Relaxed crystal structures

NbIn5Al (P4/mmm), relaxed in r2SCAN:
{"group": "P4/mmm", "cell": {"a": 4.402, "c": 8.633}, "sites": [["Nb", "1a", 0, 0, 0], ["In", "1d", 0.5, 0.5, 0.5], ["In", "4i", 0, 0.5, 0.2176], ["Al", "1b", 0, 0, 0.5]]}

NbIn5Al (P4/mbm), relaxed in r2SCAN:
{"group": "P4/mbm", "cell": {"a": 7.138, "c": 13.395}, "sites": [["Al", "4g", 0.2123, 0.7123, 0], ["Nb", "4e", 0, 0, 0.0994], ["In", "8k", 0.3371, 0.8371, 0.1859], ["In", "4e", 0, 0, 0.3238], ["In", "4f", 0, 0.5, 0.37], ["In", "4h", 0.2476, 0.7476, 0.5]]}

NbIn5Al (P-62m), relaxed in r2SCAN:
{"group": "P-62m", "cell": {"a": 13.877, "c": 2.97}, "sites": [["Nb", "3g", 0.2031, 0, 0.5], ["Al", "3f", 0.8862, 0, 0], ["In", "3f", 0.3912, 0, 0], ["In", "6j", 0.3498, 0.2194, 0], ["In", "6k", 0.6143, 0.1828, 0.5]]}

NbIn5Al (Pmm2), relaxed in r2SCAN:
{"group": "Pmm2", "cell": {"a": 4.257, "b": 3.797, "c": 112.256}, "sites": [["Nb", "1a", 0, 0, 0], ["Nb", "1d", 0.5, 0.5, -0.0001], ["Al", "1b", 0, 0.5, 0.0184], ["Al", "1c", 0.5, 0, 0.0183], ["Nb", "1a", 0, 0, 0.0374], ["Nb", "1d", 0.5, 0.5, 0.037], ["Al", "1b", 0, 0.5, 0.0556], ["Al", "1c", 0.5, 0, 0.0554], ["Nb", "1a", 0, 0, 0.0739], ["Al", "1d", 0.5, 0.5, 0.0738], ["Al", "1b", 0, 0.5, 0.0921], ["Al", "1c", 0.5, 0, 0.0923], ["Nb", "1a", 0, 0, 0.1103], ["Nb", "1d", 0.5, 0.5, 0.1108], ["Al", "1b", 0, 0.5, 0.1292], ["Al", "1c", 0.5, 0, 0.1292], ["Nb", "1a", 0, 0, 0.1479], ["Nb", "1d", 0.5, 0.5, 0.1478], ["Al", "1b", 0, 0.5, 0.1666], ["Al", "1c", 0.5, 0, 0.1666], ["Nb", "1a", 0, 0, 0.185], ["Nb", "1d", 0.5, 0.5, 0.1851], ["In", "1b", 0, 0.5, 0.2054], ["In", "1c", 0.5, 0, 0.2065], ["In", "1b", 0, 0.5, 0.2308], ["In", "1c", 0.5, 0, 0.2416], ["In", "1b", 0, 0.5, 0.2583], ["In", "1c", 0.5, 0, 0.2711], ["In", "1b", 0, 0.5, 0.2867], ["In", "1c", 0.5, 0, 0.301], ["In", "1b", 0, 0.5, 0.316], ["In", "1c", 0.5, 0, 0.3303], ["In", "1b", 0, 0.5, 0.3449], ["In", "1c", 0.5, 0, 0.3595], ["In", "1b", 0, 0.5, 0.374], ["In", "1c", 0.5, 0, 0.3886], ["In", "1b", 0, 0.5, 0.4032], ["In", "1c", 0.5, 0, 0.4177], ["In", "1b", 0, 0.5, 0.4323], ["In", "1c", 0.5, 0, 0.4468], ["In", "1b", 0, 0.5, 0.4615], ["In", "1c", 0.5, 0, 0.4759], ["In", "1b", 0, 0.5, 0.4906], ["In", "1c", 0.5, 0, 0.5051], ["In", "1b", 0, 0.5, 0.5197], ["In", "1c", 0.5, 0, 0.5342], ["In", "1b", 0, 0.5, 0.5488], ["In", "1c", 0.5, 0, 0.5634], ["In", "1b", 0, 0.5, 0.5779], ["In", "1c", 0.5, 0, 0.5925], ["In", "1b", 0, 0.5, 0.6071], ["In", "1c", 0.5, 0, 0.6216], ["In", "1b", 0, 0.5, 0.6361], ["In", "1c", 0.5, 0, 0.6508], ["In", "1b", 0, 0.5, 0.6653], ["In", "1c", 0.5, 0, 0.6799], ["In", "1b", 0, 0.5, 0.6943], ["In", "1c", 0.5, 0, 0.709], ["In", "1b", 0, 0.5, 0.7235], ["In", "1c", 0.5, 0, 0.7382], ["In", "1b", 0, 0.5, 0.7526], ["In", "1c", 0.5, 0, 0.7673], ["In", "1b", 0, 0.5, 0.7818], ["In", "1c", 0.5, 0, 0.7963], ["In", "1b", 0, 0.5, 0.811], ["In", "1c", 0.5, 0, 0.8255], ["In", "1b", 0, 0.5, 0.8401], ["In", "1c", 0.5, 0, 0.8546], ["In", "1b", 0, 0.5, 0.8689], ["In", "1c", 0.5, 0, 0.8839], ["In", "1b", 0, 0.5, 0.8982], ["In", "1c", 0.5, 0, 0.9139], ["In", "1b", 0, 0.5, 0.9267], ["In", "1c", 0.5, 0, 0.9434], ["In", "1b", 0, 0.5, 0.9542], ["In", "1c", 0.5, 0, 0.9786], ["In", "1b", 0, 0.5, 0.9795]]}

NbIn5Al (Cmcm), relaxed in r2SCAN:
{"group": "Cmcm", "cell": {"a": 2.986, "b": 40.317, "c": 5.316}, "sites": [["Al", "4a", 0, 0, 0], ["Nb", "4c", 0, 0.5507, 0.25], ["In", "4c", 0, 0.9351, 0.25], ["In", "4c", 0, 0.1148, 0.25], ["In", "4c", 0, 0.3509, 0.25], ["In", "4c", 0, 0.191, 0.25], ["In", "4c", 0, 0.2719, 0.25]]}

NbIn5Al (Cmcm), relaxed in r2SCAN:
{"group": "Cmcm", "cell": {"a": 2.997, "b": 198.506, "c": 5.533}, "sites": [["Al", "4a", 0, 0, 0], ["Al", "8f", 0, 0.0206, -0.0007], ["Al", "8f", 0, 0.0411, 0.0019], ["Nb", "4c", 0, 0.5103, 0.25], ["Nb", "4c", 0, 0.4898, 0.25], ["Nb", "4c", 0, 0.5309, 0.25], ["Nb", "4c", 0, 0.4691, 0.25], ["Nb", "4c", 0, 0.5512, 0.25], ["In", "4c", 0, 0.946, 0.25], ["In", "4c", 0, 0.0641, 0.25], ["In", "4c", 0, 0.4293, 0.25], ["In", "4c", 0, 0.0793, 0.25], ["In", "4c", 0, 0.0951, 0.25], ["In", "4c", 0, 0.1109, 0.25], ["In", "4c", 0, 0.1268, 0.25], ["In", "4c", 0, 0.1426, 0.25], ["In", "4c", 0, 0.1585, 0.25], ["In", "4c", 0, 0.1744, 0.25], ["In", "4c", 0, 0.1903, 0.25], ["In", "4c", 0, 0.2062, 0.25], ["In", "4c", 0, 0.2221, 0.25], ["In", "4c", 0, 0.2381, 0.25], ["In", "4c", 0, 0.4135, 0.25], ["In", "4c", 0, 0.3974, 0.25], ["In", "4c", 0, 0.3814, 0.25], ["In", "4c", 0, 0.3655, 0.25], ["In", "4c", 0, 0.3495, 0.25], ["In", "4c", 0, 0.3336, 0.25], ["In", "4c", 0, 0.3176, 0.25], ["In", "4c", 0, 0.3017, 0.25], ["In", "4c", 0, 0.2858, 0.25], ["In", "4c", 0, 0.2699, 0.25], ["In", "4c", 0, 0.254, 0.25]]}

NbIn5Al (Pm), relaxed in r2SCAN:
{"group": "Pm", "cell": {"a": 3.81, "b": 4.26, "c": 112.295, "beta": 88.86}, "sites": [["Nb", "1a", 0, 0, 0.0002], ["Nb", "1b", 0.5005, 0.5, 0], ["Al", "1a", 0.4895, 0, 0.0186], ["Al", "1b", -0.0105, 0.5, 0.0185], ["Nb", "1a", -0.0215, 0, 0.0375], ["Nb", "1b", 0.4786, 0.5, 0.0372], ["Al", "1a", 0.4678, 0, 0.0557], ["Al", "1b", -0.0321, 0.5, 0.0555], ["Nb", "1a", -0.0428, 0, 0.074], ["Al", "1b", 0.4572, 0.5, 0.0739], ["Al", "1a", 0.4466, 0, 0.0921], ["Al", "1b", -0.0535, 0.5, 0.0923], ["Nb", "1a", -0.064, 0, 0.1103], ["Nb", "1b", 0.4357, 0.5, 0.1107], ["Al", "1a", 0.4249, 0, 0.1291], ["Al", "1b", -0.0751, 0.5, 0.1292], ["Nb", "1a", -0.086, 0, 0.1477], ["Nb", "1b", 0.4141, 0.5, 0.1477], ["Al", "1a", 0.4029, 0, 0.1664], ["Al", "1b", -0.097, 0.5, 0.1665], ["Nb", "1a", -0.1077, 0, 0.1848], ["Nb", "1b", 0.3918, 0.5, 0.185], ["In", "1a", 0.381, 0, 0.2056], ["In", "1b", -0.12, 0.5, 0.2058], ["In", "1a", -0.1213, 0, 0.2271], ["In", "1b", 0.7679, 0.5, 0.2461], ["In", "1a", 0.2793, 0, 0.2593], ["In", "1b", 0.8032, 0.5, 0.2745], ["In", "1a", 0.319, 0, 0.2882], ["In", "1b", 0.8584, 0.5, 0.3029], ["In", "1a", 0.4023, 0, 0.3171], ["In", "1b", 0.967, 0.5, 0.3319], ["In", "1a", 0.5184, 0, 0.3462], ["In", "1b", 0.0774, 0.5, 0.3609], ["In", "1a", 0.6298, 0, 0.3753], ["In", "1b", 0.1811, 0.5, 0.3898], ["In", "1a", 0.7299, 0, 0.4042], ["In", "1b", 0.2812, 0.5, 0.4187], ["In", "1a", 0.8358, 0, 0.4331], ["In", "1b", 0.3922, 0.5, 0.4476], ["In", "1a", 0.9482, 0, 0.4621], ["In", "1b", 0.5018, 0.5, 0.4766], ["In", "1a", 0.0544, 0, 0.4911], ["In", "1b", 0.6061, 0.5, 0.5055], ["In", "1a", 0.1592, 0, 0.52], ["In", "1b", 0.7128, 0.5, 0.5345], ["In", "1a", 0.2673, 0, 0.549], ["In", "1b", 0.8208, 0.5, 0.5634], ["In", "1a", 0.375, 0, 0.5779], ["In", "1b", -0.0714, 0.5, 0.5924], ["In", "1a", 0.4825, 0, 0.6069], ["In", "1b", 0.0367, 0.5, 0.6214], ["In", "1a", 0.5906, 0, 0.6358], ["In", "1b", 0.1453, 0.5, 0.6503], ["In", "1a", 0.6993, 0, 0.6648], ["In", "1b", 0.2528, 0.5, 0.6793], ["In", "1a", 0.8053, 0, 0.6938], ["In", "1b", 0.3583, 0.5, 0.7082], ["In", "1a", -0.0874, 0, 0.7227], ["In", "1b", 0.4693, 0.5, 0.7372], ["In", "1a", 0.0269, 0, 0.7517], ["In", "1b", 0.5827, 0.5, 0.7662], ["In", "1a", 0.1348, 0, 0.7806], ["In", "1b", 0.6846, 0.5, 0.7951], ["In", "1a", 0.2366, 0, 0.8095], ["In", "1b", 0.79, 0.5, 0.824], ["In", "1a", 0.3496, 0, 0.8387], ["In", "1b", -0.0977, 0.5, 0.8529], ["In", "1a", 0.4685, 0, 0.8678], ["In", "1b", 0.0139, 0.5, 0.882], ["In", "1a", 0.5533, 0, 0.8967], ["In", "1b", 0.0688, 0.5, 0.9104], ["In", "1a", 0.588, 0, 0.9255], ["In", "1b", 0.0946, 0.5, 0.9388], ["In", "1a", 0.0166, 0, 0.9579], ["In", "1a", 0.5115, 0, 0.9794], ["In", "1b", 0.0123, 0.5, 0.9792]]}

NbIn5Al (P-1), relaxed in r2SCAN:
{"group": "P-1", "cell": {"a": 5.645, "b": 5.932, "c": 58.636, "alpha": 90.47, "beta": 93.89, "gamma": 121.2}, "sites": [["Nb", "1a", 0, 0, 0], ["Nb", "1d", 0.5, 0, 0], ["Al", "1c", 0, 0.5, 0], ["Al", "1e", 0.5, 0.5, 0], ["Nb", "2i", 0.1564, 0.3293, 0.04], ["Nb", "2i", 0.6565, 0.3303, 0.0398], ["Al", "2i", 0.1566, 0.8238, 0.0399], ["Al", "2i", 0.6567, 0.8258, 0.0402], ["Nb", "2i", 0.2968, 0.6429, 0.0808], ["Nb", "2i", 0.7947, 0.642, 0.0806], ["Al", "2i", 0.3091, 0.135, 0.0782], ["Al", "2i", 0.8104, 0.1492, 0.0786], ["In", "2i", -0.233, -0.0522, 0.1222], ["In", "2i", 0.6327, 0.1983, 0.1577], ["In", "2i", 0.0797, 0.6502, 0.1261], ["In", "2i", 0.3894, 0.3618, 0.1217], ["In", "2i", 0.1773, -0.2847, 0.1785], ["In", "2i", 0.5792, 0.5238, 0.1948], ["In", "2i", -0.0223, 0.1058, 0.1932], ["In", "2i", 0.7315, -0.0697, 0.2399], ["In", "2i", 0.0738, 0.5912, 0.234], ["In", "2i", 0.4058, 0.2399, 0.2399], ["In", "2i", 0.0982, -0.0939, 0.284], ["In", "2i", 0.4305, 0.5804, 0.2837], ["In", "2i", 0.7774, 0.2594, 0.285], ["In", "2i", 0.1704, 0.0237, 0.3356], ["In", "2i", 0.5037, 0.6891, 0.3355], ["In", "2i", -0.164, 0.3554, 0.3367], ["In", "2i", 0.5488, 0.0259, 0.3826], ["In", "2i", -0.1166, 0.6969, 0.3826], ["In", "2i", 0.2175, 0.3609, 0.3826], ["In", "2i", -0.0676, 0.031, 0.4295], ["In", "2i", 0.2651, 0.6963, 0.4292], ["In", "2i", 0.5994, 0.3627, 0.4293], ["In", "2i", 0.3103, 0.0143, 0.4762], ["In", "2i", 0.6429, 0.6802, 0.4763], ["In", "2i", -0.0236, 0.3473, 0.4764]]}

NbIn5Al (P2/m), relaxed in r2SCAN:
{"group": "P2/m", "cell": {"a": 7.345, "b": 3.053, "c": 43.886, "beta": 91.33}, "sites": [["Nb", "2m", 0.0744, 0, 0.4607], ["Nb", "2m", 0.1071, 0, 0.6193], ["Nb", "2m", 0.3108, 0, 0.7346], ["In", "2m", 0.0053, 0, 0.0449], ["In", "2m", 0.2059, 0, 0.8951], ["In", "2m", 0.2173, 0, 0.1127], ["In", "2n", 0.0354, 0.5, 0.2655], ["In", "2n", 0.1237, 0.5, 0.1746], ["In", "2n", 0.1812, 0.5, 0.3478], ["In", "2n", 0.2171, 0.5, 0.6767], ["In", "2n", 0.2177, 0.5, 0.7917], ["In", "2n", 0.2877, 0.5, 1], ["In", "2n", 0.3888, 0.5, 0.228], ["In", "2n", 0.3967, 0.5, 0.2958], ["In", "2n", 0.4389, 0.5, 0.4597], ["In", "2n", 0.4522, 0.5, 0.8475], ["In", "2n", 0.4853, 0.5, 0.0636], ["In", "2n", 0.4629, 0.5, 0.6166], ["Al", "2n", 0.1717, 0.5, 0.4106], ["Al", "2n", 0.1918, 0.5, 0.5098], ["Al", "2n", 0.1969, 0.5, 0.569]]}

NbInAl2 (Pmma), no spin, relaxed in r2SCAN:
{"group": "Pmma", "cell": {"a": 6.986, "b": 3.039, "c": 7.214}, "sites": [["Nb", "2e", 0.25, 0, 0.0843], ["In", "2f", 0.25, 0.5, 0.4478], ["Al", "4j", 0.9364, 0.5, 0.1894]]}
